CaRhNiSn2 (I-4m2)

CaRhNiSn2 was modelled from CaRhNiSi2 (I-4m2; itself a constructed crystal) by replacing Si by Sn.

Method
The DFT code relaxed the cell in r2SCAN, with the DFT code's soft PAW datasets, plane waves to 500 eV, Gaussian smearing of 0.1 eV. A copy was also relaxed with the hybrid HSE06, PBEsol and the machine-learned potential SevenNet-l3i5.

Computing times, on virtual CPUs of a shared Intel Xeon server
Method | k-points | One run
r2SCAN | 9×9×9 | 3.6 min on 1 CPU
PBEsol | 9×9×9 | 2.2 min on 1 CPU
r2SCAN (second run) | 9×9×9 | 2.4 min on 1 CPU
HSE06 | 7×7×7 | 2.6 min on 4 CPUs
SevenNet-l3i5 | n/a | under 1 s on 1 CPU
One run is the wall time to compute the 5-atom cell from scratch, at fixed geometry with those k-points, plus any analysis of its bands, orbitals and charges, which differs between methods.

The properties listed below are for a state with no moment on Ni. HSE06 tends to make a metal's bands too wide and its moments too large, so a GGA is often nearer to measurement. The density of states is a broadened average over interpolated bands, and can be 20% or more from the value at the Fermi level itself.

Structure
Tetragonal, I-4m2 (No. 119), with a = 4.320 Å, c = 11.258 Å
Sn 4e (0, 0, 0.3713)
Ca 2a (0, 0, 0)
Ni 2c (0, 1/2, 1/4)
Rh 2d (1/2, 0, 1/4)

Properties
Formation energy (eV/atom): r2SCAN gives −0.462, HSE06 gives −0.505, PBEsol gives −0.454, SevenNet-l3i5 gives −0.486
Volume per atom (Å³): r2SCAN gives 21.01, HSE06 gives 21.08, PBEsol gives 20.53, SevenNet-l3i5 gives 21.52
Bulk modulus (GPa): PBEsol gives 80
Density of states at E_F (states/eV per atom): r2SCAN gives 0.68, HSE06 gives 0.52, PBEsol gives 0.69
Shear modulus (GPa): PBEsol gives 17
Debye temperature from elasticity (K): PBEsol gives 189
Highest phonon at Γ (cm⁻¹): r2SCAN gives 233, HSE06 gives 236, PBEsol gives 235, SevenNet-l3i5 gives 209

It has no band gap in r2SCAN, and the states at the Fermi level are mainly Sn p, Ni d and Rh d. It has none in HSE06 either.

Stability
At 0 K, r2SCAN finds no imaginary vibration at the zone centre, though HSE06 finds almost no stiffness against one strain.